Relaxed point defects in Hf2N4MgLi2 (Pm)

Each is one defect in a periodic cell, named by the atoms that it adds and removes. Nearby atoms may have rearranged, and its site needn't be the most stable one. Unless it was free, the lattice is the bulk crystal's, which may come from another functional.

One N vacancy (Hf16Li16Mg8N31), relaxed in r2SCAN:
71
Lattice="5.5667 -6.4501 5.3832 5.5667 6.4501 5.3832 -5.7627 6.4501 5.4873" pbc="T T T"
Mg 1.56 0 2.977
Mg 1.6 3.215 3.097
Li -0.918 1.611 3.326
N 3.632 -3.223 4.114
N 3.675 0 4.126
N 3.632 3.223 4.114
N 0.846 1.608 4.248
N -2.032 3.248 4.157
N 0.862 4.835 4.247
Hf 2.792 -1.603 5.363
Hf 2.792 1.603 5.363
Hf -2.849 4.787 5.385
Hf 2.758 4.817 5.402
Hf 5.484 6.45 5.437
Hf 5.628 0 5.539
Hf 5.64 -3.236 5.551
Hf -0.009 0 5.578
Hf -0.021 3.213 5.598
Hf 5.64 3.236 5.551
Hf -0.038 6.45 5.581
N 4.607 -4.841 6.576
N 4.612 -1.611 6.578
N 1.871 0 6.552
N -1.049 1.615 6.629
N 4.612 1.611 6.578
N 1.869 3.224 6.561
N -1.064 4.837 6.623
N 4.607 4.841 6.576
N 1.861 6.45 6.551
Li 3.692 -3.21 7.465
Li 3.69 0 7.464
Li -1.976 3.245 7.507
Li 3.692 3.21 7.465
Li 3.695 6.45 7.47
Li -1.859 6.45 7.57
Mg 1.495 0 8.549
Mg 7.173 0 8.486
Mg 1.479 3.237 8.534
Mg 7.167 3.235 8.48
Mg 1.489 6.45 8.533
Mg 1.479 9.663 8.534
Li 4.678 -1.608 8.698
Li 4.678 1.608 8.698
Li 4.648 4.839 8.71
Li -1.022 1.651 8.755
Li -1.008 4.811 8.784
Li -1.008 8.09 8.784
N 9.268 0 9.502
N 3.535 3.203 9.54
N 3.552 0 9.572
N 6.428 1.615 9.63
N 6.413 4.843 9.631
N 3.538 6.45 9.554
N 0.745 1.614 9.705
N 0.757 4.84 9.694
N 0.757 8.06 9.694
N 0.745 11.286 9.705
Hf 8.325 1.633 10.785
Hf 2.718 1.663 10.768
Hf 2.683 4.852 10.83
Hf 2.683 8.048 10.83
Hf 5.545 3.237 10.981
N 7.435 3.226 11.944
N 4.503 1.613 12.006
N 1.781 3.205 11.984
N 4.518 4.835 12.012
N 1.784 6.45 11.997
N 1.781 9.695 11.984
Li 3.591 3.206 12.89
Li 3.631 6.45 12.905
Li 4.545 4.799 14.138
